Relaxed structures: P-3m1 Pr2O2S(01-11) on Pnma Sb2Se3(100)

3 cells of Pr2O2S(01-11) on 2 of Sb2Se3(100), with [11-2-3] along [010]; the film is strained by +4.6% and −3.7% in the plane and −0.2% along its normal. The learned potential PET-MAD placed the film on the substrate, for up to three pairs of terminations. DFT then relaxed up to 6 Å on each side of the interface, with the rest of the substrate held and the rest of the film rigid, and the same atoms of each slab alone.

The interface (36 O, 36 Pr, 18 S, 32 Sb and 48 Se atoms), relaxed in r2SCAN+rVV10:
170
Lattice="-7.983 0 0 -3.9915 -11.6356 0 0 0 56" pbc="T T F"
Se -10.981 -9.415 7.019
Se -6.989 -9.415 7.019
Se -8.986 -6.355 7.836
Se -4.995 -6.355 7.836
Sb -8.989 -11.11 7.891
Sb -4.997 -11.11 7.891
Se -6.986 -1.552 9.015
Se -2.994 -1.552 9.015
Sb -6.991 -7.593 9.08
Sb -3 -7.593 9.08
Sb -8.986 -3.757 9.997
Sb -4.995 -3.757 9.997
Se -8.983 -10.143 10.269
Se -4.991 -10.143 10.269
Se -6.989 -5.22 11.1
Se -2.998 -5.22 11.1
Sb -6.99 -0.424 11.344
Sb -2.999 -0.424 11.344
Se -4.989 -2.251 12.168
Se -0.998 -2.251 12.168
Se -6.985 -8.068 13.123
Se -2.994 -8.068 13.123
Sb -8.981 -6.258 13.902
Sb -4.989 -6.258 13.902
Se -8.981 -11.002 14.114
Se -4.989 -11.002 14.114
Se -6.985 -4.331 15.004
Se -2.994 -4.331 15.004
Sb -10.977 -9.64 15.284
Sb -6.985 -9.64 15.284
Sb -4.989 -1.996 16.004
Sb -0.998 -1.996 16.004
Se -8.981 -7.304 16.284
Se -4.989 -7.304 16.284
Se -6.985 -0.633 17.174
Se -2.994 -0.633 17.174
Sb -6.985 -5.378 17.386
Sb -2.994 -5.378 17.386
Se -8.981 -3.567 18.165
Se -4.989 -3.567 18.165
Se -10.977 -9.385 19.119
Se -6.985 -9.385 19.119
Sb -8.981 -11.196 19.899
Sb -4.989 -11.196 19.899
Se -8.981 -6.451 20.111
Se -4.989 -6.451 20.111
Se -6.985 -1.487 21
Se -2.994 -1.487 21
Sb -6.985 -7.814 21.281
Sb -2.994 -7.814 21.281
Sb -8.981 -3.822 22
Sb -4.989 -3.822 22
Se -8.981 -10.149 22.281
Se -4.989 -10.149 22.281
Se -6.985 -5.184 23.17
Se -2.994 -5.184 23.17
Sb -6.985 -0.44 23.382
Sb -2.994 -0.44 23.382
Se -4.989 -2.251 24.161
Se -0.998 -2.251 24.161
Se -6.933 -8.043 25.078
Se -2.98 -8.045 25.108
Sb -4.942 -6.18 25.91
Sb -9.058 -6.063 25.956
Se -8.982 -10.944 26.123
Se -4.933 -11.03 26.171
Se -6.971 -4.341 26.991
Se -2.961 -4.336 26.958
Sb -10.958 -9.508 27.265
Sb -6.99 -9.406 27.26
Sb -4.991 -1.643 27.913
Sb -1.002 -1.584 27.934
Se -8.9 -7.36 28.244
Se -4.988 -7.411 28.231
Se -3.002 -0.545 29.308
Sb -6.981 -5.372 29.359
Se -6.99 -0.592 29.396
Sb -3.01 -5.316 29.597
Se -4.984 -3.506 29.937
Se -8.918 -3.663 30.169
O -3.159 -5.497 31.78
O -4.453 -9.302 32.009
O -1.859 -1.498 32.263
Pr -6.116 -10.906 32.606
S -7.692 -8.434 32.593
Pr -4.832 -7.121 32.622
Pr -3.454 -3.116 32.63
S -5.035 -0.699 32.708
S -6.384 -4.674 32.798
Pr -10.459 -9.879 32.997
Pr -9.11 -5.994 33.007
Pr -7.796 -2.126 32.987
O -4.075 -11.484 33.748
O -2.784 -7.586 33.727
O -1.476 -3.811 33.755
O -6.673 -10.85 34.917
O -5.347 -7.028 34.927
O -4.026 -3.116 34.935
Pr -4.349 -0.868 35.646
Pr -7.015 -8.636 35.664
Pr -5.687 -4.764 35.66
S -9.819 -10.025 35.845
S -7.173 -2.29 35.841
S -8.501 -6.17 35.851
Pr -4.641 -11.431 36.024
Pr -3.313 -7.555 36.036
Pr -1.989 -3.675 36.039
O -3.646 -5.309 36.75
O -2.315 -1.415 36.745
O -4.975 -9.182 36.757
O -7.51 -8.578 38.026
O -6.18 -4.699 38.026
O -4.849 -0.821 38.026
Pr -9.194 -10.235 38.768
Pr -7.864 -6.356 38.768
Pr -6.533 -2.478 38.768
S -4 -11.608 38.929
S -2.67 -7.73 38.929
S -1.339 -3.851 38.929
Pr -5.457 -9.107 39.09
Pr -4.126 -5.229 39.09
Pr -2.796 -1.35 39.09
O -7.142 -10.766 39.835
O -5.812 -6.888 39.835
O -4.481 -3.009 39.835
O -9.659 -10.124 41.111
O -8.329 -6.245 41.111
O -6.998 -2.367 41.111
Pr -10.012 -7.902 41.852
Pr -8.682 -4.024 41.852
Pr -7.351 -0.145 41.852
S -4.819 -9.276 42.014
S -3.488 -5.397 42.014
S -2.158 -1.519 42.014
Pr -7.605 -10.654 42.174
Pr -6.275 -6.775 42.174
Pr -4.944 -2.897 42.174
O -7.96 -8.434 42.919
O -6.63 -4.556 42.919
O -5.3 -0.677 42.919
O -10.477 -7.791 44.195
O -9.147 -3.913 44.195
O -7.816 -0.034 44.195
Pr -4.171 -9.431 44.924
Pr -2.84 -5.553 44.924
Pr -1.51 -1.674 44.924
S -6.977 -10.821 45.111
S -5.647 -6.943 45.111
S -4.316 -3.064 45.111
Pr -8.447 -8.342 45.319
Pr -7.117 -4.464 45.319
Pr -5.786 -0.585 45.319
O -10.123 -9.982 46.06
O -8.792 -6.103 46.06
O -7.462 -2.225 46.06
O -4.679 -9.351 47.224
O -3.349 -5.472 47.224
O -2.018 -1.594 47.224
Pr -6.312 -10.981 47.97
Pr -4.981 -7.102 47.97
Pr -3.651 -3.224 47.97
Pr -10.663 -9.921 48.411
S -7.755 -8.515 48.385
Pr -9.333 -6.042 48.411
S -6.425 -4.637 48.385
Pr -8.002 -2.164 48.411
S -5.094 -0.758 48.385
O -4.355 -11.559 48.945
O -3.024 -7.681 48.945
O -1.694 -3.802 48.945

The strained slab of P-3m1 Pr2O2S(01-11) alone (36 O, 36 Pr and 18 S atoms), relaxed in r2SCAN+rVV10:
90
Lattice="-7.983 0 0 -3.9915 -11.6356 0 0 0 30.24" pbc="T T F"
O -4.399 -9.322 6.693
O -3.068 -5.444 6.693
O -1.738 -1.565 6.693
Pr -6.048 -10.957 7.262
S -7.655 -8.494 7.292
Pr -4.718 -7.078 7.262
S -6.325 -4.616 7.292
Pr -3.387 -3.2 7.262
S -4.994 -0.737 7.292
Pr -10.411 -9.903 7.689
Pr -9.08 -6.024 7.689
Pr -7.75 -2.146 7.689
O -4.055 -11.527 8.423
O -2.725 -7.649 8.423
O -1.394 -3.77 8.423
O -6.634 -10.892 9.565
O -5.303 -7.014 9.565
O -3.973 -3.135 9.565
Pr -6.971 -8.651 10.294
Pr -5.641 -4.772 10.294
Pr -4.31 -0.894 10.294
S -9.782 -10.057 10.518
S -8.452 -6.179 10.518
S -7.121 -2.3 10.518
Pr -4.609 -11.449 10.697
Pr -3.278 -7.571 10.697
Pr -1.948 -3.692 10.697
O -4.94 -9.195 11.401
O -3.609 -5.316 11.401
O -2.279 -1.438 11.401
O -7.461 -8.596 12.681
O -6.131 -4.718 12.681
O -4.8 -0.839 12.681
Pr -9.145 -10.253 13.423
Pr -7.815 -6.375 13.423
Pr -6.484 -2.496 13.423
S -11.934 -11.627 13.584
S -10.604 -7.748 13.584
S -9.273 -3.87 13.584
Pr -5.408 -9.126 13.745
Pr -4.077 -5.248 13.745
Pr -2.747 -1.369 13.745
O -7.093 -10.785 14.49
O -5.763 -6.906 14.49
O -4.432 -3.028 14.49
O -9.61 -10.142 15.766
O -8.28 -6.264 15.766
O -6.949 -2.385 15.766
Pr -9.964 -7.921 16.507
Pr -8.633 -4.042 16.507
Pr -7.303 -0.164 16.507
S -4.77 -9.294 16.669
S -3.439 -5.416 16.669
S -2.109 -1.537 16.669
Pr -7.556 -10.672 16.829
Pr -6.226 -6.794 16.829
Pr -4.896 -2.915 16.829
O -7.912 -8.453 17.574
O -6.581 -4.574 17.574
O -5.251 -0.696 17.574
O -10.428 -7.81 18.85
O -9.098 -3.931 18.85
O -7.767 -0.053 18.85
Pr -4.122 -9.45 19.579
Pr -2.791 -5.571 19.579
Pr -1.461 -1.693 19.579
S -6.928 -10.84 19.766
S -5.598 -6.962 19.766
S -4.267 -3.083 19.766
Pr -8.398 -8.361 19.974
Pr -7.068 -4.482 19.974
Pr -5.737 -0.604 19.974
O -10.074 -10 20.715
O -8.743 -6.122 20.715
O -7.413 -2.243 20.715
O -4.63 -9.369 21.879
O -3.3 -5.491 21.879
O -1.969 -1.612 21.879
Pr -6.263 -10.999 22.625
Pr -4.933 -7.121 22.625
Pr -3.602 -3.242 22.625
S -7.706 -8.534 23.04
S -6.376 -4.655 23.04
S -5.045 -0.777 23.04
Pr -10.614 -9.939 23.066
Pr -9.284 -6.061 23.066
Pr -7.954 -2.182 23.066
O -4.306 -11.578 23.6
O -2.975 -7.699 23.6
O -1.645 -3.821 23.6
